Relaxed structures: Zn0.9375Cd0.0625Se/Zn0.5Cd0.5S on GaAs(110)

Each layer is strained to the substrate's lattice, and an alloy is one quasirandom cell.

A superlattice of the two layers (Cd18S32Se32Zn46), relaxed in r2SCAN:
128
Lattice="7.9917 0 0 0 11.302 0 0 0 31.8813" pbc="T T T"
Zn 3.969 0.111 1.036
Se 1.998 4.256 0.992
Zn 0.022 5.688 0.99
Zn 0.027 0.103 1.05
Se 5.993 4.337 1.15
Zn 3.973 5.694 1.057
Se 1.997 9.969 1.11
Se 5.996 10.03 1.063
Se 0.009 1.505 3.047
Se 3.988 1.502 3.044
Zn 1.999 2.901 3.016
Se 0.002 7.129 2.997
Se 3.993 7.133 3.048
Zn 5.994 8.555 3.009
Zn 5.994 2.894 3.108
Zn 1.996 8.544 3.096
Se 5.995 10.051 4.93
Zn 0.026 0.103 5.042
Zn 3.971 0.101 5.04
Se 1.997 4.275 5.026
Zn 0.016 5.699 4.998
Zn 3.977 5.698 5.036
Se 5.994 4.311 5.093
Se 1.997 9.956 5.094
Se 0.003 1.481 7.07
Se 3.996 1.485 7.06
Zn 1.997 2.899 7.059
Zn 5.998 2.898 7.095
Se 0.1 7.023 7.052
Se 3.892 7.028 7.077
Zn 1.992 8.542 7.097
Cd 5.994 8.553 7.056
Zn 0.025 0.102 9.093
Zn 3.97 0.102 9.078
Se 1.996 4.27 9.093
Se 5.997 4.298 9.105
Zn 0.017 5.693 9.094
Zn 3.981 5.686 9.109
Se 1.997 9.954 9.1
Se 5.993 10.054 9.18
Se 0.011 1.492 11.103
Se 3.982 1.5 11.073
Zn 1.993 2.893 11.103
Zn 5.995 2.89 11.114
Se 3.996 7.132 11.091
Se 7.991 7.135 11.086
Zn 1.998 8.551 11.12
Zn 5.993 8.551 11.095
Se 5.992 10.034 13.025
Zn 0.025 0.092 13.103
Zn 3.968 0.093 13.061
Se 1.992 4.284 13.098
Se 5.998 4.311 13.106
Zn 0.015 5.702 13.069
Zn 3.979 5.702 13.075
Se 1.997 9.929 13.155
Se 3.995 1.556 15.01
Se 0.008 1.47 15.125
Zn 1.979 2.928 15.147
Zn 6.019 2.936 15.144
Se 3.89 6.995 15.141
Cd 6.009 8.518 15.146
Se 0.094 6.947 15.166
Zn 1.967 8.506 15.176
Zn 0.03 0.007 17.11
S 2 4.194 17.119
S 5.994 4.264 17.079
Zn 3.962 5.517 17.097
S 1.863 9.81 17.116
Cd 3.928 11.295 17.112
Zn 0.034 5.501 17.156
S 6.102 10.011 17.167
S 0.014 1.503 18.913
Zn 6.03 2.827 18.939
S 3.884 6.98 18.911
Zn 1.962 8.324 18.944
S 3.994 1.634 19.041
Zn 1.967 2.823 19.032
Cd 6.043 8.304 19.029
S 0.128 6.85 19.074
S 1.996 9.685 20.844
S 6.114 4.163 20.854
Cd 0.044 0.003 20.961
S 1.874 4.047 21.035
Zn 0.036 5.486 20.992
Cd 3.954 5.494 20.969
S 5.994 9.827 21.039
Cd 3.95 11.295 20.969
S 3.879 1.49 22.999
Zn 1.966 2.81 23.037
Cd 6.041 2.813 23.005
S 0.006 6.717 22.993
Cd 1.955 8.341 22.991
S 0.133 1.36 23.102
S 3.998 6.854 23.099
Cd 6.047 8.326 23.055
Zn 0.038 0.002 25.003
S 2.001 4.175 24.964
Zn 0.038 5.497 25.001
Zn 3.956 5.517 24.998
S 6.118 9.968 24.977
Cd 3.951 11.283 25.029
S 5.99 4.299 25.066
S 1.866 9.824 25.056
S 0.004 1.508 26.8
S 3.875 6.987 26.809
Zn 1.967 2.824 26.891
Zn 6.03 2.835 26.883
S 0.133 6.849 26.928
Zn 1.959 8.332 26.864
Cd 6.043 8.307 26.893
S 3.999 1.629 26.957
S 1.994 9.715 28.739
S 6.115 4.174 28.787
Cd 0.042 0.018 28.851
Cd 3.946 0.011 28.906
S 1.882 4.037 28.906
Zn 0.047 5.493 28.866
Cd 3.953 5.5 28.869
S 5.992 9.853 28.883
S 0.008 6.8 30.822
Zn 1.97 2.782 30.897
Cd 6.008 2.801 30.911
Cd 1.973 8.393 30.888
Cd 6.031 8.378 30.914
S 0.114 1.381 30.991
S 3.874 1.43 31.001
S 3.999 6.902 30.974
